Relaxed crystal structures

InGaAs2 (P-4m2), relaxed in HSEsol:
{"group": "P-4m2", "cell": {"a": 4.123, "c": 5.851}, "sites": [["In", "1a", 0, 0, 0], ["Ga", "1c", 0.5, 0.5, 0.5], ["As", "2g", 0, 0.5, 0.2695]]}

InGaAs2 (R3m), relaxed in HSEsol:
{"group": "R3m", "cell": {"a": 4.128, "c": 20.291}, "sites": [["Ga", "3a", 0, 0, 0], ["In", "3a", 0, 0, 0.5005], ["As", "3a", 0, 0, 0.1198], ["As", "3a", 0, 0, 0.6295]]}

GaAlAs2 (P-4m2), relaxed in HSEsol:
{"group": "P-4m2", "cell": {"a": 3.99, "c": 5.636}, "sites": [["Al", "1a", 0, 0, 0], ["Ga", "1c", 0.5, 0.5, 0.5], ["As", "2g", 0, 0.5, 0.25]]}

GaAlSb2 (P-4m2), relaxed in HSEsol:
{"group": "P-4m2", "cell": {"a": 4.316, "c": 6.103}, "sites": [["Al", "1a", 0, 0, 0], ["Ga", "1c", 0.5, 0.5, 0.5], ["Sb", "2g", 0, 0.5, 0.2515]]}

GaAlAs2 (R3m), relaxed in HSEsol:
{"group": "R3m", "cell": {"a": 3.988, "c": 19.536}, "sites": [["Ga", "3a", 0, 0, 0], ["Al", "3a", 0, 0, 0.4997], ["As", "3a", 0, 0, 0.1249], ["As", "3a", 0, 0, 0.6249]]}

InGaSb2 (R3m), relaxed in HSEsol:
{"group": "R3m", "cell": {"a": 4.438, "c": 21.791}, "sites": [["Ga", "3a", 0, 0, 0], ["In", "3a", 0, 0, 0.5008], ["Sb", "3a", 0, 0, 0.1207], ["Sb", "3a", 0, 0, 0.6292]]}
